Relaxed structures from a DFT study of F on N's site next to F on N's site in GaN (P63mc)

They can include metastable forms and reference structures, such as a clean host or a free molecule. Learned potentials proposed many of the starting structures, and made any amorphous part.

A periodic cell (F2Ga78N76, charge +4), relaxed in HSE06:
156
Lattice="11.1469 -2.7582 5.178 -1.5924 -8.2745 10.356 6.3697 -5.5163 -10.356" pbc="T T T"
N 7.967 -6.446 -8.396
Ga 6.365 -7.362 -7.777
N 6.362 -7.359 -5.818
N 9.56 -7.362 -5.81
N 12.737 -7.358 -5.809
N 4.759 -4.609 -5.818
Ga 6.371 -9.2 -5.182
Ga 4.772 -6.455 -5.198
Ga 7.959 -6.48 -5.227
Ga 11.149 -6.437 -5.181
N 6.362 -9.198 -3.225
N 9.552 -9.207 -3.228
N 12.738 -9.194 -3.228
N 15.92 -9.204 -3.232
N 7.944 -6.472 -3.229
N 4.777 -6.446 -3.233
N 11.135 -6.43 -3.222
N 3.179 -3.667 -3.234
F 6.448 -3.724 -3.097
Ga 8.15 -4.705 -2.796
Ga 4.771 -10.123 -2.585
Ga 7.956 -10.116 -2.593
Ga 11.153 -10.118 -2.596
Ga 14.328 -10.112 -2.591
Ga 6.343 -7.388 -2.588
Ga 9.583 -7.397 -2.602
Ga 12.736 -7.361 -2.594
Ga 15.888 -7.376 -2.64
Ga 4.537 -4.735 -2.514
F 7.914 -4.569 -0.768
N 6.368 -12.87 -0.622
N 4.766 -10.123 -0.629
N 7.964 -10.107 -0.638
N 11.158 -10.118 -0.645
N 14.329 -10.113 -0.638
N 3.187 -7.351 -0.642
N 6.354 -7.358 -0.641
N 9.563 -7.355 -0.649
N 12.733 -7.352 -0.638
N 4.766 -4.608 -0.638
N 11.154 -4.601 -0.645
N 3.188 -1.84 -0.629
Ga 4.774 -11.959 0.014
Ga 11.155 -11.951 0.001
Ga 7.961 -11.946 -0.002
Ga 14.333 -11.949 -0.002
Ga 6.354 -9.238 -0.003
Ga 9.577 -9.237 0
Ga 12.741 -9.195 -0.004
Ga 4.761 -6.466 0.038
Ga 11.156 -6.441 0.01
Ga 14.317 -6.43 -0.018
Ga 3.122 -3.664 0.027
Ga 1.583 -0.917 0.006
Ga 7.96 -6.731 0.096
Ga 6.143 -3.547 0.08
N 11.151 -11.951 1.949
N 14.331 -11.965 1.949
N 3.18 -9.183 1.948
N 6.379 -9.181 1.945
N 9.557 -9.186 1.946
N 12.74 -9.192 1.949
N 11.137 -6.428 1.95
N 6.368 -3.677 1.939
N 9.558 -14.712 1.958
N 4.78 -11.952 2.002
N 7.974 -11.947 1.955
N 1.592 -6.431 1.951
N 4.776 -6.435 1.964
N 7.96 -6.433 1.951
N 3.189 -3.681 1.957
N 9.556 -3.674 1.957
Ga 6.405 -12.889 2.546
Ga 4.776 -10.073 2.543
Ga 9.569 -12.866 2.589
Ga 12.735 -12.866 2.596
Ga 14.3 -10.15 2.588
Ga 7.97 -10.105 2.58
Ga 11.147 -10.116 2.589
Ga 6.352 -7.356 2.614
Ga 9.57 -7.363 2.611
Ga 12.699 -7.365 2.588
Ga 3.17 -7.349 2.595
Ga 1.586 -4.599 2.595
Ga 4.76 -4.609 2.614
Ga 7.962 -4.594 2.584
Ga 11.163 -4.607 2.615
Ga 3.19 -1.846 2.594
Ga 6.371 -1.82 2.615
N 9.563 -12.873 4.543
N 12.738 -12.871 4.542
N 1.603 -10.117 4.538
N 4.782 -10.092 4.539
N 7.967 -10.101 4.537
N 11.147 -10.111 4.538
N 3.184 -7.354 4.546
N 6.37 -7.353 4.548
N 9.552 -7.351 4.544
N 12.732 -7.357 4.533
N 1.592 -4.596 4.544
N 4.782 -4.599 4.546
N 7.959 -4.596 4.519
N 11.147 -4.598 4.548
N 14.33 -15.631 4.562
N 6.39 -12.881 4.571
Ga 4.77 -11.949 4.771
Ga 8.001 -11.926 5.13
Ga 12.731 -14.705 5.178
Ga 14.321 -11.953 5.173
Ga 11.156 -11.945 5.173
Ga 3.177 -9.182 5.163
Ga 6.388 -9.183 5.164
Ga 9.567 -9.186 5.177
Ga 12.733 -9.197 5.18
Ga 1.592 -6.431 5.176
Ga 4.775 -6.435 5.181
Ga 7.964 -6.429 5.175
Ga 11.139 -6.436 5.186
Ga 3.186 -3.69 5.175
Ga 6.371 -3.679 5.181
Ga 9.548 -3.685 5.174
N 12.725 -14.705 7.129
N 7.985 -11.919 7.128
N 11.155 -11.943 7.128
N 3.173 -9.197 7.124
N 6.381 -9.192 7.126
N 9.556 -9.189 7.13
N 1.578 -6.435 7.129
N 4.777 -6.443 7.131
N 7.97 -6.43 7.123
N 11.151 -6.436 7.13
Ga 9.606 -12.876 7.756
Ga 12.745 -12.868 7.756
Ga 1.58 -10.106 7.784
Ga 7.982 -10.075 7.772
Ga 11.152 -10.104 7.765
Ga 4.777 -9.835 7.845
Ga -0.005 -7.354 7.778
Ga 3.165 -7.314 7.764
Ga 6.388 -7.312 7.767
Ga 9.561 -7.346 7.762
N 4.782 -10.097 9.72
N 7.96 -10.097 9.718
N 11.144 -10.114 9.72
N 6.372 -7.362 9.715
N 3.186 -7.346 9.713
N 9.553 -7.344 9.714
Ga 11.191 -11.941 10.36
Ga 6.391 -9.168 10.398
Ga 9.587 -9.153 10.363
Ga 3.142 -9.148 10.383
Ga 8.219 -11.8 10.458
N 11.147 -11.955 12.31
N 6.37 -9.197 12.324
N 9.55 -9.201 12.31
Ga 7.962 -10.089 12.981

A periodic cell (F2Ga78N76, charge +2), relaxed in HSE06:
156
Lattice="11.1469 -2.7582 5.178 -1.5924 -8.2745 10.356 6.3697 -5.5163 -10.356" pbc="T T T"
N 7.96 -6.435 -8.403
Ga 6.366 -7.35 -7.773
N 9.557 -7.358 -5.815
N 12.743 -7.359 -5.815
N 6.376 -7.34 -5.817
N 4.772 -4.599 -5.828
Ga 6.393 -9.159 -5.171
Ga 4.782 -6.43 -5.18
Ga 7.97 -6.443 -5.199
Ga 11.15 -6.443 -5.18
N 6.341 -3.651 -3.262
N 6.373 -9.176 -3.219
N 9.549 -9.197 -3.231
N 12.738 -9.201 -3.225
N 15.922 -9.197 -3.233
N 4.79 -6.431 -3.223
N 7.977 -6.414 -3.209
N 11.149 -6.446 -3.231
N 3.181 -3.675 -3.229
Ga 7.959 -4.549 -2.862
Ga 4.781 -10.093 -2.572
Ga 7.96 -10.109 -2.584
Ga 11.144 -10.11 -2.59
Ga 14.333 -10.112 -2.594
Ga 9.571 -7.371 -2.573
Ga 12.75 -7.364 -2.601
Ga 15.917 -7.361 -2.602
Ga 6.38 -7.338 -2.566
Ga 4.767 -4.596 -2.612
F 7.992 -3.534 -1.05
N 12.777 -7.383 -0.65
N 4.803 -4.58 -0.651
N 6.358 -12.871 -0.635
N 4.788 -10.101 -0.632
N 7.955 -10.112 -0.633
N 11.168 -10.125 -0.641
N 14.349 -10.119 -0.64
N 9.605 -7.447 -0.636
N 3.214 -7.341 -0.634
N 6.422 -7.317 -0.616
N 11.136 -4.641 -0.648
N 3.156 -1.835 -0.643
Ga 4.767 -11.948 -0.008
Ga 7.935 -11.934 0.007
Ga 11.13 -11.928 -0.002
Ga 14.341 -11.937 0.009
Ga 3.194 -9.185 0.001
Ga 6.383 -9.175 0.008
Ga 9.567 -9.242 0.009
Ga 12.758 -9.212 -0.002
Ga 11.191 -6.526 -0.012
Ga 4.811 -6.43 0.011
Ga 14.336 -6.433 -0.007
Ga 3.162 -3.671 -0.004
Ga 1.566 -0.917 0.002
Ga 8.052 -6.451 0.061
Ga 9.405 -4.387 0.139
Ga 6.2 -3.517 0.054
N 4.769 -11.957 1.947
N 11.157 -11.965 1.946
N 3.178 -9.191 1.949
N 11.146 -6.45 1.945
N 3.189 -3.679 1.946
N 6.378 -3.678 1.941
N 9.53 -3.712 1.942
N 9.548 -14.712 1.953
N 7.959 -11.954 1.964
N 14.338 -11.95 1.954
N 6.364 -9.204 1.959
N 9.565 -9.218 1.965
N 12.749 -9.201 1.951
N 7.953 -6.495 2.036
N 1.591 -6.435 1.952
N 4.781 -6.437 1.957
Ga 6.361 -12.872 2.58
Ga 9.56 -12.871 2.58
Ga 12.752 -12.857 2.601
Ga 4.767 -10.116 2.571
Ga 7.961 -10.11 2.587
Ga 11.162 -10.124 2.589
Ga 14.343 -10.107 2.593
Ga 3.184 -7.355 2.582
Ga 6.355 -7.378 2.614
Ga 9.566 -7.383 2.608
Ga 12.742 -7.364 2.585
Ga 1.593 -4.597 2.588
Ga 4.765 -4.609 2.596
Ga 7.943 -4.644 2.624
Ga 11.15 -4.615 2.601
Ga 3.177 -1.841 2.589
Ga 6.359 -1.834 2.61
N 14.331 -15.635 4.507
N 9.575 -12.882 4.528
N 12.752 -12.872 4.539
N 1.569 -10.11 4.539
N 4.758 -10.102 4.528
N 11.165 -10.121 4.544
N 3.18 -7.352 4.535
N 12.744 -7.359 4.537
N 1.589 -4.597 4.541
N 4.777 -4.595 4.538
N 11.135 -4.602 4.541
N 6.369 -12.865 4.552
N 7.964 -10.099 4.558
N 6.356 -7.357 4.565
N 9.567 -7.357 4.558
N 7.951 -4.603 4.556
Ga 7.993 -11.956 5.101
Ga 4.75 -11.935 5.126
Ga 12.748 -14.713 5.17
Ga 11.16 -11.959 5.176
Ga 3.161 -9.187 5.167
Ga 6.343 -9.188 5.152
Ga 9.585 -9.187 5.153
Ga 12.757 -9.196 5.177
Ga 1.609 -6.434 5.175
Ga 4.768 -6.432 5.181
Ga 7.962 -6.445 5.177
Ga 11.153 -6.436 5.183
Ga 3.185 -3.681 5.178
Ga 6.365 -3.682 5.187
Ga 9.546 -3.678 5.172
N 12.74 -14.711 7.118
N 11.144 -11.957 7.131
N 8 -11.946 7.085
N 3.162 -9.18 7.121
N 6.351 -9.193 7.14
N 9.567 -9.187 7.135
N 1.574 -6.431 7.124
N 4.766 -6.435 7.132
N 7.963 -6.441 7.133
N 11.152 -6.433 7.133
Ga 7.963 -10.1 7.514
Ga 4.74 -10.092 7.75
Ga 9.572 -12.894 7.761
Ga 12.74 -12.877 7.763
Ga 1.577 -10.111 7.758
Ga 11.161 -10.124 7.754
Ga 0.002 -7.365 7.778
Ga 3.168 -7.341 7.764
Ga 6.364 -7.334 7.751
Ga 9.561 -7.336 7.758
N 11.136 -10.125 9.71
N 4.687 -10.015 9.715
F 7.99 -9.847 9.659
N 3.161 -7.317 9.718
N 6.373 -7.331 9.708
N 9.567 -7.329 9.716
Ga 11.113 -11.967 10.363
Ga 3.089 -9.127 10.364
Ga 6.17 -9.061 10.413
Ga 9.733 -9.076 10.416
N 11.127 -11.953 12.307
N 6.369 -9.2 12.291
N 9.547 -9.192 12.3
Ga 7.96 -10.142 12.909

A periodic cell (F2Ga78N76), relaxed in HSE06:
156
Lattice="11.1469 -2.7582 5.178 -1.5924 -8.2745 10.356 6.3697 -5.5163 -10.356" pbc="T T T"
N 7.974 -6.435 -8.402
Ga 6.377 -7.352 -7.773
N 12.732 -7.366 -5.826
N 6.367 -7.344 -5.824
N 9.566 -7.35 -5.842
N 4.773 -4.592 -5.805
Ga 6.383 -9.175 -5.18
Ga 9.552 -9.176 -5.162
Ga 4.775 -6.431 -5.176
Ga 7.967 -6.449 -5.22
Ga 11.148 -6.437 -5.183
N 7.941 -6.427 -3.257
N 6.364 -9.193 -3.233
N 9.541 -9.161 -3.207
N 12.734 -9.188 -3.223
N 15.926 -9.196 -3.216
N 4.772 -6.432 -3.225
N 11.129 -6.423 -3.22
N 3.192 -3.679 -3.224
N 6.36 -3.616 -3.171
Ga 8 -4.549 -2.906
Ga 4.776 -10.119 -2.588
Ga 7.955 -10.1 -2.58
Ga 11.136 -10.095 -2.586
Ga 14.326 -10.11 -2.59
Ga 6.354 -7.36 -2.584
Ga 12.724 -7.35 -2.586
Ga 15.916 -7.36 -2.583
Ga 9.526 -7.32 -2.551
Ga 4.78 -4.598 -2.561
F 8.762 -4.665 -1.147
N 6.295 -7.464 -0.65
N 6.368 -12.876 -0.636
N 4.75 -10.159 -0.64
N 7.955 -10.119 -0.63
N 11.135 -10.092 -0.635
N 14.326 -10.103 -0.635
N 3.139 -7.399 -0.647
N 9.474 -7.302 -0.594
N 12.717 -7.345 -0.633
N 4.721 -4.656 -0.624
N 11.257 -4.574 -0.636
N 3.204 -1.842 -0.644
Ga 4.766 -11.982 -0.001
Ga 7.959 -11.955 0.004
Ga 11.135 -11.942 -0.017
Ga 14.341 -11.939 -0.002
Ga 6.343 -9.253 0.002
Ga 9.532 -9.165 0.002
Ga 12.728 -9.184 -0.001
Ga 4.723 -6.52 -0.006
Ga 11.116 -6.419 0.006
Ga 14.321 -6.437 0.004
Ga 3.194 -3.676 0.006
Ga 1.621 -0.92 -0.002
Ga 7.794 -6.43 0.101
Ga 6.448 -4.364 0.223
N 11.157 -11.96 1.933
N 14.331 -11.963 1.947
N 3.183 -9.207 1.945
N 1.597 -6.433 1.947
N 9.547 -3.7 1.93
N 4.77 -11.968 1.955
N 7.963 -11.962 1.961
N 6.359 -9.219 1.955
N 9.563 -9.21 1.952
N 12.738 -9.195 1.951
N 4.774 -6.462 1.959
N 11.149 -6.441 1.96
N 3.186 -3.687 1.958
N 7.972 -6.513 2.068
N 6.345 -3.742 2.065
Ga 9.571 -12.907 2.533
Ga 3.216 -1.84 2.547
Ga 6.367 -12.873 2.591
Ga 12.735 -12.885 2.574
Ga 4.772 -10.128 2.586
Ga 7.964 -10.112 2.578
Ga 11.15 -10.127 2.579
Ga 14.324 -10.12 2.581
Ga 3.178 -7.368 2.586
Ga 6.354 -7.394 2.632
Ga 9.576 -7.386 2.619
Ga 12.746 -7.357 2.592
Ga 7.966 -4.651 2.632
Ga 1.594 -4.593 2.589
Ga 4.74 -4.63 2.644
Ga 11.161 -4.61 2.598
Ga 6.36 -1.88 2.561
N 14.321 -15.653 4.533
N 9.573 -12.89 4.492
N 12.731 -12.901 4.525
N 1.628 -10.123 4.527
N 4.781 -10.109 4.538
N 7.962 -10.085 4.527
N 11.143 -10.124 4.532
N 12.74 -7.357 4.543
N 3.192 -7.35 4.536
N 1.6 -4.582 4.542
N 11.159 -4.594 4.545
N 6.363 -12.854 4.564
N 6.359 -7.37 4.584
N 9.573 -7.359 4.568
N 4.761 -4.607 4.585
N 7.975 -4.61 4.575
Ga 8.008 -11.928 5.091
Ga 12.727 -14.732 5.171
Ga 11.151 -11.963 5.156
Ga 14.315 -11.987 5.17
Ga 4.75 -11.922 5.186
Ga 3.196 -9.186 5.168
Ga 6.36 -9.208 5.209
Ga 9.565 -9.194 5.176
Ga 12.727 -9.197 5.172
Ga 7.967 -6.454 5.186
Ga 1.616 -6.417 5.176
Ga 4.774 -6.442 5.203
Ga 11.16 -6.435 5.183
Ga 6.369 -3.684 5.176
Ga 9.562 -3.691 5.191
N 8.025 -11.899 7.026
N 12.732 -14.72 7.126
N 11.162 -11.949 7.111
N 3.146 -9.161 7.098
N 9.572 -9.179 7.125
N 1.583 -6.414 7.125
N 4.772 -6.425 7.149
N 7.96 -6.437 7.141
N 11.155 -6.428 7.133
N 6.345 -9.203 7.176
Ga 7.98 -10.091 7.74
Ga 9.571 -12.854 7.756
Ga 12.741 -12.881 7.756
Ga 1.59 -10.114 7.766
Ga 11.159 -10.112 7.757
Ga 0.007 -7.351 7.771
Ga 3.168 -7.332 7.766
Ga 6.365 -7.35 7.768
Ga 9.563 -7.343 7.761
Ga 4.702 -10.025 7.916
N 11.187 -10.102 9.713
N 8.062 -10.046 9.695
N 6.374 -7.355 9.721
N 3.168 -7.319 9.708
N 9.572 -7.322 9.713
F 5.756 -11.073 9.975
Ga 3.316 -9.223 10.2
Ga 11.228 -11.938 10.361
Ga 8.198 -11.816 10.39
Ga 6.446 -9.181 10.361
Ga 9.63 -9.141 10.351
N 3.22 -9.222 12.218
N 11.147 -11.946 12.31
N 6.366 -9.218 12.286
N 9.556 -9.201 12.303
Ga 7.963 -10.124 12.945

A periodic cell (F2Ga78N76, charge +4), relaxed in DD-r2SCAN (18.4% exact exchange):
156
Lattice="11.0986 -2.7462 5.1569 -1.5855 -8.2385 10.3138 6.342 -5.4924 -10.3138" pbc="T T T"
N 7.932 -6.417 -8.362
Ga 6.337 -7.331 -7.745
N 6.335 -7.327 -5.794
N 9.518 -7.33 -5.787
N 12.682 -7.326 -5.786
N 4.738 -4.589 -5.793
Ga 6.343 -9.161 -5.161
Ga 7.924 -6.452 -5.204
Ga 4.75 -6.428 -5.176
Ga 11.101 -6.41 -5.16
N 6.334 -9.159 -3.212
N 9.51 -9.167 -3.216
N 12.683 -9.155 -3.214
N 15.851 -9.164 -3.218
N 4.757 -6.418 -3.221
N 7.908 -6.441 -3.214
N 11.086 -6.402 -3.21
N 3.167 -3.651 -3.221
F 6.416 -3.706 -3.084
Ga 8.109 -4.682 -2.78
Ga 4.75 -10.08 -2.574
Ga 7.921 -10.073 -2.582
Ga 11.104 -10.074 -2.585
Ga 14.265 -10.069 -2.58
Ga 6.315 -7.357 -2.578
Ga 9.541 -7.364 -2.591
Ga 12.68 -7.33 -2.583
Ga 15.819 -7.343 -2.627
Ga 4.523 -4.711 -2.507
F 7.876 -4.549 -0.763
N 6.341 -12.814 -0.62
N 4.746 -10.079 -0.626
N 7.929 -10.064 -0.636
N 11.109 -10.074 -0.643
N 14.267 -10.069 -0.635
N 3.174 -7.319 -0.64
N 6.327 -7.325 -0.639
N 9.52 -7.321 -0.648
N 12.678 -7.32 -0.636
N 4.749 -4.588 -0.638
N 11.102 -4.582 -0.644
N 3.174 -1.833 -0.627
Ga 4.754 -11.908 0.015
Ga 7.927 -11.895 -0.002
Ga 11.106 -11.899 0.001
Ga 14.27 -11.898 -0.002
Ga 6.326 -9.197 -0.003
Ga 9.535 -9.195 0
Ga 12.685 -9.156 -0.004
Ga 4.74 -6.438 0.037
Ga 11.107 -6.413 0.01
Ga 14.254 -6.403 -0.018
Ga 3.111 -3.649 0.025
Ga 1.576 -0.913 0.006
Ga 7.925 -6.694 0.093
Ga 6.123 -3.536 0.079
N 9.517 -14.649 1.95
N 7.939 -11.896 1.947
N 11.102 -11.899 1.94
N 14.269 -11.912 1.941
N 12.685 -9.152 1.94
N 3.166 -9.143 1.94
N 6.351 -9.141 1.938
N 9.516 -9.146 1.937
N 1.585 -6.403 1.942
N 7.926 -6.404 1.941
N 11.089 -6.4 1.941
N 3.176 -3.666 1.948
N 6.341 -3.662 1.931
N 9.513 -3.658 1.948
N 4.759 -11.9 1.993
N 4.755 -6.407 1.955
Ga 6.376 -12.833 2.538
Ga 4.755 -10.03 2.534
Ga 9.527 -12.811 2.579
Ga 12.68 -12.81 2.585
Ga 7.936 -10.062 2.57
Ga 11.098 -10.072 2.578
Ga 14.238 -10.105 2.577
Ga 3.157 -7.317 2.584
Ga 6.324 -7.324 2.603
Ga 9.528 -7.331 2.6
Ga 12.646 -7.332 2.577
Ga 1.58 -4.579 2.584
Ga 4.74 -4.59 2.603
Ga 7.927 -4.574 2.576
Ga 11.114 -4.587 2.604
Ga 3.176 -1.838 2.584
Ga 6.344 -1.813 2.604
N 14.268 -15.563 4.544
N 9.52 -12.817 4.525
N 12.683 -12.815 4.523
N 1.594 -10.073 4.518
N 7.932 -10.058 4.519
N 11.099 -10.067 4.519
N 4.761 -10.048 4.522
N 3.17 -7.322 4.526
N 6.343 -7.321 4.529
N 9.511 -7.319 4.524
N 12.678 -7.325 4.514
N 1.585 -4.577 4.524
N 4.761 -4.579 4.527
N 7.924 -4.576 4.502
N 11.099 -4.578 4.529
N 6.361 -12.825 4.555
Ga 4.749 -11.897 4.759
Ga 7.966 -11.874 5.111
Ga 3.162 -9.142 5.142
Ga 6.36 -9.142 5.143
Ga 12.676 -14.641 5.157
Ga 11.108 -11.893 5.151
Ga 14.259 -11.901 5.152
Ga 12.678 -9.157 5.159
Ga 9.525 -9.146 5.155
Ga 1.584 -6.403 5.154
Ga 4.754 -6.407 5.16
Ga 7.93 -6.401 5.155
Ga 11.091 -6.408 5.164
Ga 3.172 -3.674 5.154
Ga 6.343 -3.663 5.16
Ga 9.507 -3.669 5.154
N 12.67 -14.642 7.101
N 7.947 -11.868 7.101
N 11.105 -11.891 7.098
N 3.16 -9.159 7.095
N 6.352 -9.154 7.096
N 9.515 -9.149 7.1
N 1.571 -6.408 7.099
N 4.755 -6.416 7.101
N 7.934 -6.403 7.094
N 11.103 -6.408 7.1
Ga 9.563 -12.82 7.724
Ga 12.688 -12.812 7.725
Ga 11.104 -10.06 7.733
Ga 7.947 -10.031 7.74
Ga -0.006 -7.322 7.747
Ga 3.152 -7.284 7.732
Ga 6.36 -7.281 7.735
Ga 9.52 -7.314 7.73
Ga 1.572 -10.062 7.752
Ga 4.756 -9.8 7.81
N 4.763 -10.057 9.678
N 7.924 -10.055 9.678
N 11.095 -10.07 9.68
N 3.173 -7.316 9.673
N 6.344 -7.331 9.675
N 9.511 -7.314 9.674
Ga 11.141 -11.889 10.317
Ga 3.129 -9.11 10.339
Ga 9.544 -9.114 10.321
Ga 8.177 -11.752 10.414
Ga 6.363 -9.129 10.354
N 11.097 -11.903 12.259
N 6.342 -9.158 12.272
N 9.508 -9.162 12.26
Ga 7.927 -10.046 12.928

A periodic cell (F2Ga78N76, charge +2), relaxed in DD-r2SCAN (18.4% exact exchange):
156
Lattice="11.0986 -2.7462 5.1569 -1.5855 -8.2385 10.3138 6.342 -5.4924 -10.3138" pbc="T T T"
N 7.925 -6.407 -8.367
Ga 6.339 -7.318 -7.739
N 6.348 -7.308 -5.791
N 9.515 -7.325 -5.789
N 12.688 -7.327 -5.791
N 4.751 -4.578 -5.801
Ga 4.761 -6.402 -5.156
Ga 7.936 -6.414 -5.174
Ga 11.102 -6.415 -5.157
Ga 6.365 -9.119 -5.148
N 9.507 -9.157 -3.217
N 12.682 -9.16 -3.211
N 15.853 -9.156 -3.218
N 6.345 -9.136 -3.204
N 4.77 -6.402 -3.208
N 7.943 -6.385 -3.192
N 11.101 -6.417 -3.216
N 3.167 -3.659 -3.214
N 6.315 -3.635 -3.243
Ga 7.926 -4.528 -2.84
Ga 7.925 -10.065 -2.571
Ga 11.095 -10.066 -2.577
Ga 14.271 -10.068 -2.581
Ga 4.76 -10.049 -2.56
Ga 6.352 -7.306 -2.553
Ga 9.53 -7.339 -2.559
Ga 12.695 -7.332 -2.589
Ga 15.848 -7.328 -2.588
Ga 4.746 -4.576 -2.599
F 7.974 -3.496 -1.044
N 6.33 -12.815 -0.632
N 4.767 -10.057 -0.628
N 7.92 -10.068 -0.629
N 11.119 -10.081 -0.636
N 14.286 -10.074 -0.636
N 9.562 -7.414 -0.631
N 3.2 -7.309 -0.629
N 6.394 -7.285 -0.612
N 12.721 -7.349 -0.646
N 4.785 -4.559 -0.647
N 11.082 -4.619 -0.645
N 3.143 -1.827 -0.639
Ga 4.746 -11.896 -0.006
Ga 7.9 -11.882 0.01
Ga 11.082 -11.877 0
Ga 14.278 -11.884 0.011
Ga 9.525 -9.201 0.012
Ga 12.702 -9.171 0
Ga 3.18 -9.144 0.003
Ga 6.356 -9.135 0.01
Ga 11.141 -6.496 -0.01
Ga 4.791 -6.402 0.013
Ga 14.273 -6.404 -0.004
Ga 3.15 -3.655 -0.002
Ga 1.559 -0.913 0.003
Ga 8.016 -6.417 0.061
Ga 9.354 -4.363 0.132
Ga 6.178 -3.501 0.053
N 9.507 -14.648 1.947
N 4.749 -11.904 1.941
N 11.108 -11.913 1.94
N 14.276 -11.898 1.947
N 3.164 -9.151 1.943
N 12.694 -9.161 1.945
N 1.584 -6.406 1.945
N 11.097 -6.421 1.938
N 3.176 -3.662 1.939
N 6.352 -3.661 1.932
N 9.486 -3.696 1.929
N 7.924 -11.902 1.958
N 6.336 -9.164 1.953
N 9.523 -9.178 1.959
N 7.919 -6.467 2.029
N 4.76 -6.408 1.951
Ga 6.334 -12.816 2.572
Ga 9.518 -12.815 2.572
Ga 12.697 -12.802 2.591
Ga 4.746 -10.072 2.564
Ga 7.926 -10.066 2.58
Ga 11.113 -10.08 2.581
Ga 14.281 -10.062 2.584
Ga 9.524 -7.351 2.6
Ga 3.171 -7.323 2.574
Ga 6.328 -7.345 2.605
Ga 12.686 -7.331 2.576
Ga 1.587 -4.576 2.579
Ga 4.746 -4.589 2.587
Ga 7.908 -4.624 2.615
Ga 11.1 -4.594 2.589
Ga 3.163 -1.833 2.581
Ga 6.332 -1.826 2.601
N 14.269 -15.568 4.489
N 6.341 -12.808 4.536
N 9.533 -12.825 4.512
N 12.697 -12.816 4.522
N 1.56 -10.065 4.522
N 4.738 -10.058 4.513
N 7.929 -10.055 4.541
N 11.116 -10.077 4.527
N 3.166 -7.32 4.518
N 6.329 -7.325 4.549
N 9.526 -7.325 4.542
N 12.689 -7.327 4.521
N 1.581 -4.576 4.524
N 4.756 -4.575 4.521
N 7.916 -4.582 4.539
N 11.086 -4.582 4.522
Ga 4.73 -11.883 5.11
Ga 7.958 -11.904 5.085
Ga 3.146 -9.146 5.148
Ga 6.316 -9.148 5.136
Ga 9.542 -9.148 5.136
Ga 12.693 -14.649 5.15
Ga 11.112 -11.907 5.157
Ga 12.702 -9.156 5.158
Ga 1.601 -6.406 5.156
Ga 4.747 -6.404 5.162
Ga 7.927 -6.417 5.158
Ga 11.105 -6.407 5.163
Ga 3.171 -3.665 5.159
Ga 6.337 -3.666 5.168
Ga 9.504 -3.662 5.154
N 12.685 -14.647 7.09
N 7.965 -11.893 7.06
N 11.096 -11.905 7.103
N 6.324 -9.153 7.116
N 3.147 -9.139 7.094
N 9.525 -9.146 7.11
N 1.566 -6.403 7.096
N 4.745 -6.407 7.105
N 7.928 -6.412 7.106
N 11.104 -6.404 7.105
Ga 7.929 -10.056 7.496
Ga 9.531 -12.837 7.731
Ga 12.685 -12.82 7.733
Ga 1.569 -10.067 7.728
Ga 11.112 -10.08 7.724
Ga 4.718 -10.046 7.721
Ga 0.001 -7.333 7.748
Ga 3.154 -7.309 7.734
Ga 6.336 -7.301 7.722
Ga 9.52 -7.304 7.729
F 7.956 -9.802 9.619
N 11.086 -10.081 9.672
N 4.667 -9.97 9.677
N 3.147 -7.285 9.68
N 6.346 -7.3 9.67
N 9.525 -7.298 9.678
Ga 11.061 -11.914 10.322
Ga 3.076 -9.086 10.325
Ga 6.148 -9.024 10.37
Ga 9.686 -9.038 10.374
N 6.343 -9.16 12.241
N 11.078 -11.901 12.258
N 9.504 -9.152 12.251
Ga 7.924 -10.099 12.857
